Relaxed crystal structures

Cd5OS4 (P21), relaxed in r2SCAN+rVV10:
{"group": "P2_1", "cell": {"a": 6.982, "b": 6.525, "c": 10.623, "beta": 108.97}, "sites": [["Cd", "2a", 0.9224, 0.035, 0.2031], ["Cd", "2a", 0.5187, -0.0235, 0.3936], ["Cd", "2a", 0.1343, 0.9825, 0.6205], ["Cd", "2a", 0.7778, 0.9796, 0.8042], ["Cd", "2a", 0.3132, 0.9825, 0.9772], ["O", "2a", 0.9269, 0.3712, 0.201], ["S", "2a", 0.5242, 0.3656, 0.3898], ["S", "2a", 0.129, 0.3693, 0.5957], ["S", "2a", 0.7589, 0.3683, 0.8137], ["S", "2a", 0.3303, 0.3705, -0.0009]]}
